Relaxed point defects in SiC (F-43m)

Each is one defect in a periodic cell, named by the atoms that it adds and removes. Nearby atoms may have rearranged, and its site needn't be the most stable one. Unless it was free, the lattice is the bulk crystal's, which may come from another functional.

One interstitial H atom (C36HSi36, charge +1), loosely relaxed in r2SCAN:
73
Lattice="0 -4.3564 8.7127 8.7127 0 4.3564 -4.3564 8.7127 0" pbc="T T T"
C 1.123 1.112 1.112
C -1.106 3.277 1.081
H 1.707 1.789 1.776
Si 2.22 -0.087 2.214
Si -0.1 2.223 2.222
Si -2.192 4.366 2.183
Si 0.011 6.523 2.182
C 1.083 -1.102 3.275
C -1.105 1.083 3.277
C 3.263 1.08 3.26
C 1.08 3.262 3.26
C -1.09 5.444 3.269
C 3.267 5.444 3.267
C 1.093 7.623 3.267
Si -0.001 -0.001 4.364
Si 4.362 -0.002 4.358
Si 2.175 2.175 4.365
Si 6.523 2.181 4.354
Si -0.001 4.362 4.362
Si 4.354 4.353 4.353
Si -2.176 6.526 4.367
Si 2.181 6.535 4.353
C 3.269 -1.089 5.443
C 1.086 1.09 5.444
C 5.444 1.089 5.444
C -1.09 3.267 5.446
C 3.266 3.265 5.441
C -3.269 5.443 5.447
C 1.096 5.446 5.442
C 5.439 5.445 5.444
C 3.277 7.636 5.454
Si 0 -2.175 6.526
Si 2.183 0.01 6.524
Si 6.524 0.002 6.536
Si -0.002 2.178 6.536
Si 4.355 2.18 6.533
Si -2.177 4.356 6.529
Si 2.179 4.354 6.533
Si 0.012 6.539 6.524
Si 4.354 6.526 6.538
C 1.086 -1.081 7.61
C 5.446 -1.089 7.622
C -1.092 1.086 7.621
C 3.268 1.09 7.622
C -3.262 3.28 7.638
C 1.089 3.265 7.621
C 5.441 3.268 7.624
C -1.076 5.438 7.608
C 3.265 5.443 7.622
Si 2.223 -2.141 8.623
Si 6.536 -2.179 8.71
Si 0 0.007 8.71
Si 4.361 0.007 8.71
Si -2.178 2.168 8.713
Si 2.18 2.179 8.71
Si 6.522 2.185 8.723
Si 0.01 4.352 8.711
Si 4.353 4.356 8.714
C 5.451 -3.271 9.8
C 3.264 -1.095 9.791
C 7.621 -1.091 9.799
C 1.091 1.086 9.798
C 5.442 1.091 9.808
C -1.079 3.25 9.796
C 3.267 3.267 9.803
Si 4.366 -2.184 10.884
Si 2.177 0.01 10.885
Si 6.533 -0.002 10.89
Si 4.352 2.18 10.892
Si 2.181 4.353 10.891
C 7.633 -3.258 11.989
C 5.441 -1.092 11.975
Si 4.334 4.343 13.053

One interstitial H atom (C36HSi36, charge -1), loosely relaxed in r2SCAN:
73
Lattice="0 -4.3564 8.7127 8.7127 0 4.3564 -4.3564 8.7127 0" pbc="T T T"
C 1.084 1.093 1.089
C -1.095 3.273 1.095
Si 2.164 0.007 2.193
Si -0.008 2.183 2.174
Si -2.185 4.357 2.191
Si 2.174 4.363 2.186
Si -0.008 6.545 2.18
C -1.098 1.094 3.217
C 1.067 -1.069 3.287
C 3.265 1.099 3.266
C 1.082 3.273 3.273
C -1.096 5.46 3.266
C 3.258 5.451 3.277
C 1.083 7.629 3.273
Si 4.347 0.008 4.36
Si 8.707 0.002 4.363
Si -0.053 0.051 4.409
Si -2.14 2.141 4.405
Si 2.186 2.185 4.364
Si 6.525 2.195 4.354
Si -0.007 4.377 4.361
Si 4.362 4.364 4.358
Si -2.194 6.548 4.36
Si 2.175 6.539 4.363
H -1.095 1.095 5.449
C 1.139 1.094 5.449
C 5.433 1.095 5.443
C -1.094 3.328 5.448
C 3.271 3.277 5.448
C 3.26 7.624 5.448
C 3.265 -1.09 5.45
C -3.275 5.45 5.451
C 1.09 5.453 5.45
C 5.436 5.454 5.459
Si -0.01 -2.184 6.539
Si 4.353 -2.176 6.54
Si 2.181 0.007 6.537
Si 6.527 0.008 6.528
Si -0.05 2.139 6.494
Si 4.359 2.188 6.546
Si -2.182 4.373 6.538
Si 2.169 4.353 6.539
Si 4.35 6.545 6.551
C 1.081 -1.084 7.628
C 5.439 -1.083 7.629
C 3.261 1.095 7.627
C -3.273 3.271 7.627
C 1.068 3.26 7.613
C 5.454 3.259 7.641
C 3.259 5.441 7.623
C -1.095 5.455 7.633
C -1.095 1.094 7.683
Si 2.171 -2.174 8.718
Si 6.529 -2.188 8.716
Si -0.007 0.009 8.728
Si 4.34 0.009 8.721
Si -2.184 2.182 8.731
Si 2.165 2.187 8.709
Si -0.007 4.354 8.71
Si 4.358 4.356 8.714
C 5.43 -3.267 9.802
C 3.255 -1.088 9.807
C 7.614 -1.141 9.807
C 1.089 1.096 9.812
C 5.383 1.095 9.807
C -1.099 3.28 9.812
C 3.254 3.279 9.804
Si 4.359 -2.164 10.894
Si 6.572 0.051 10.852
Si 4.338 2.186 10.893
Si 2.169 4.366 10.894
C 7.615 -3.267 11.992
C 5.453 -1.068 11.97
